Relaxed structures: PtSSe on MgAl2Se4

In the stack, the two sheets are strained by up to about 3% to share a cell.

The stack (Al14Mg7Pt9S9Se37), relaxed in r2SCAN+rVV10:
76
Lattice="10.5332 0 0 -5.2666 9.122 0 0 0 29.688" pbc="T T F"
Se 0 -0.001 7.068
Se 6.771 1.303 7.068
Se 3.01 2.606 7.068
Se -0.753 3.909 7.068
Se 6.019 5.212 7.068
Se 2.257 6.515 7.068
Se -1.505 7.819 7.068
Al 4.514 0.868 8.078
Al 0.752 2.172 8.078
Al 7.524 3.475 8.078
Al 3.762 4.778 8.079
Al 0 6.081 8.079
Al -3.762 7.384 8.078
Al 3.01 8.687 8.078
Se 4.515 0.869 10.375
Se 0.752 2.172 10.373
Se 7.523 3.475 10.375
Se 3.762 4.778 10.375
Se 0 6.081 10.375
Se -3.762 7.384 10.374
Se 3.01 8.687 10.374
Mg 0 0 11.782
Mg 6.772 1.303 11.783
Mg 3.009 2.606 11.783
Mg -0.752 3.909 11.782
Mg 6.019 5.213 11.783
Mg 2.257 6.516 11.782
Mg -1.505 7.819 11.782
Se 2.254 0.438 13.195
Se 9.03 1.735 13.196
Se 5.267 3.041 13.206
Se 1.502 4.34 13.197
Se -2.26 5.647 13.198
Se 4.517 6.951 13.2
Se 0.755 8.254 13.193
Al 2.252 0.442 15.488
Al 9.031 1.734 15.489
Al 5.267 3.042 15.499
Al 1.502 4.336 15.489
Al -2.264 5.646 15.49
Al 4.519 6.95 15.493
Al 0.758 8.255 15.486
Se 0.002 0.001 16.514
Se 6.783 1.301 16.503
Se 3.008 2.606 16.513
Se -0.763 3.906 16.498
Se 6.016 5.216 16.517
Se 2.258 6.504 16.485
Se -1.505 7.83 16.476
Se 3.82 4.23 20.047
Se 5.576 7.265 20.05
Se 2.064 1.176 20.053
Se 5.563 1.177 20.062
Se 9.085 1.187 20.05
Se 0.324 4.233 20.065
Se 7.341 4.22 20.051
Se -1.441 7.255 20.081
Se 2.057 7.279 20.073
Pt 0.307 0.169 21.464
Pt 3.816 0.167 21.48
Pt 7.329 0.178 21.476
Pt -1.441 3.212 21.467
Pt 2.072 3.209 21.467
Pt 5.576 3.212 21.461
Pt -3.204 6.246 21.471
Pt 0.314 6.253 21.491
Pt 3.82 6.254 21.467
S 0.314 2.195 22.738
S 3.828 2.2 22.74
S 7.333 2.209 22.738
S -1.448 5.233 22.746
S 2.078 5.232 22.746
S 5.57 5.236 22.736
S -3.213 8.272 22.744
S 3.817 8.282 22.74
S 0.311 8.286 22.754
